Relaxed structures: Ag(111) on N-ended TaN(0001) (tungsten carbide structure)

The metal film is strained to fit the substrate, and the learned potential PET-MAD placed it. DFT then relaxed the substrate's upper half and the film's two nearest planes, with the rest of the film rigid.

The substrate's slab alone (21 N and 21 Ta atoms), relaxed in r2SCAN+rVV10:
42
Lattice="1.4649 -7.6119 0 7.3246 -2.5373 0 0 0 27.0152" pbc="T T F"
Ta 4.399 -7.615 5.5
Ta 7.329 -7.615 5.5
Ta 2.934 -5.078 5.5
Ta 5.864 -5.078 5.5
Ta 1.469 -2.54 5.5
Ta 4.399 -2.54 5.5
Ta 0.004 -0.003 5.5
N 5.859 -8.457 6.962
N 1.464 -5.92 6.962
N 4.394 -5.92 6.962
N 7.324 -5.92 6.962
N 2.929 -3.382 6.962
N 5.859 -3.382 6.962
N 1.465 -0.845 6.962
Ta 4.395 -7.612 8.377
Ta 7.325 -7.612 8.377
Ta 2.93 -5.075 8.377
Ta 5.86 -5.075 8.377
Ta 1.465 -2.537 8.377
Ta 4.395 -2.537 8.377
Ta 0 0 8.377
N 5.86 -8.457 9.773
N 1.465 -5.92 9.773
N 4.395 -5.92 9.773
N 7.325 -5.92 9.773
N 2.93 -3.383 9.773
N 5.86 -3.383 9.773
N 1.465 -0.846 9.773
Ta 4.393 -7.612 11.345
Ta 7.323 -7.612 11.345
Ta 2.928 -5.074 11.345
Ta 5.858 -5.074 11.345
Ta 1.463 -2.537 11.345
Ta 4.393 -2.537 11.345
Ta 7.323 -2.537 11.345
N 5.854 -8.46 12.383
N 1.46 -5.922 12.383
N 4.389 -5.922 12.383
N 7.319 -5.922 12.383
N 2.925 -3.385 12.383
N 5.854 -3.385 12.383
N 1.46 -0.848 12.383

The strained film alone (28 Ag atoms), relaxed in r2SCAN+rVV10:
28
Lattice="1.4649 -7.6119 0 7.3246 -2.5373 0 0 0 27.0152" pbc="T T F"
Ag 4.506 -7.78 14.769
Ag 7.226 -6.692 14.769
Ag 2.204 -5.968 14.769
Ag 4.924 -4.88 14.769
Ag 2.622 -3.068 14.769
Ag 5.343 -1.98 14.769
Ag 0.32 -1.255 14.769
Ag 7.848 -8.268 17.075
Ag 2.825 -7.543 17.075
Ag 5.546 -6.456 17.075
Ag 3.244 -4.643 17.075
Ag 5.965 -3.556 17.075
Ag 0.942 -2.831 17.075
Ag 3.663 -1.744 17.075
Ag 8.461 -9.852 19.369
Ag 6.159 -8.04 19.369
Ag 3.857 -6.227 19.369
Ag 6.578 -5.14 19.369
Ag 1.555 -4.415 19.369
Ag 4.276 -3.327 19.369
Ag 1.974 -1.515 19.369
Ag 4.485 -7.798 21.722
Ag 7.206 -6.71 21.722
Ag 2.183 -5.986 21.722
Ag 4.904 -4.898 21.722
Ag 2.602 -3.086 21.722
Ag 5.322 -1.998 21.722
Ag 0.3 -1.273 21.722
